Computed properties of Cs2ThI6 (P-3m1)

The starting structure is a guess, made by putting other elements into another crystal's structure, and relaxing or resizing it with learned potentials.

How was it computed?
HSE06: hybrid DFT (our DFT code), gave the structure
r2SCAN: meta-GGA DFT (our DFT code), relaxed for itself
PET-MAD-S 1.6+D3(BJ): machine-learned potential, relaxed for itself

Computing times, on virtual CPUs of a shared AMD EPYC server
Method | k-points | One run
HSE06 (our DFT code) | 3×3×4 | 48 s on 4 CPUs
HSE06 (VASP) | 2×2×2 | not given
r2SCAN (our DFT code) | 3×3×4 | 60 s on 1 CPU
r2SCAN+rVV10 (our DFT code) | 3×3×4 | 37 s on 1 CPU
HISS+SOC (our DFT code) | 2×2×2 | 2.3 min on 4 CPUs
PET-MAD-S 1.6+D3(BJ) | n/a | under 1 s on 1 CPU
One run is the wall time to compute the 9-atom cell from scratch, at fixed geometry with those k-points, plus any analysis of its bands, orbitals and charges, which differs between methods. Semilocal runs correct the energies, forces and stresses of HSE06 (VASP) for a coarse k-mesh, and a single run's time leaves them out.

Spin-orbit coupling is left out of the properties listed below, though the crystal holds I and Th. The formation energy's elemental references include the I2 molecule.

Where are the atoms?
The crystal is trigonal (P-3m1). Its primitive cell in JSON:
{"lattice_angstrom": [[8.6186, 0.0, 0.0], [-4.3093, 7.4639, 0.0], [0.0, 0.0, 7.1503]], "species": ["I", "I", "I", "I", "I", "I", "Cs", "Cs", "Th"], "fractional": [[0.3383, 0.1691, 0.7579], [0.6617, 0.8309, 0.2421], [0.8309, 0.1691, 0.7579], [0.1691, 0.8309, 0.2421], [0.8309, 0.6617, 0.7579], [0.1691, 0.3383, 0.2421], [0.6667, 0.3333, 0.2288], [0.3333, 0.6667, 0.7712], [0.0, 0.0, 0.0]]}

What does the calculation predict?
Property | HSE06 | r2SCAN | PET-MAD-S 1.6+D3(BJ)
Band gap (eV) | 4.07 | 3.44 | n/a
Formation energy (eV/atom) | −1.682 | −1.815 | −1.917
Volume per atom (Å³) | 51.11 | 49.50 | 46.96
Bulk modulus (GPa) | n/a | n/a | 11
Shear modulus (GPa) | n/a | n/a | 4

In HSE06 the gap is direct; the valence edge is mainly I p; the conduction edge is mainly Th d.

What is known of its stability?
At 0 K, PBEsol in our DFT code finds a vibration that is very soft or unstable.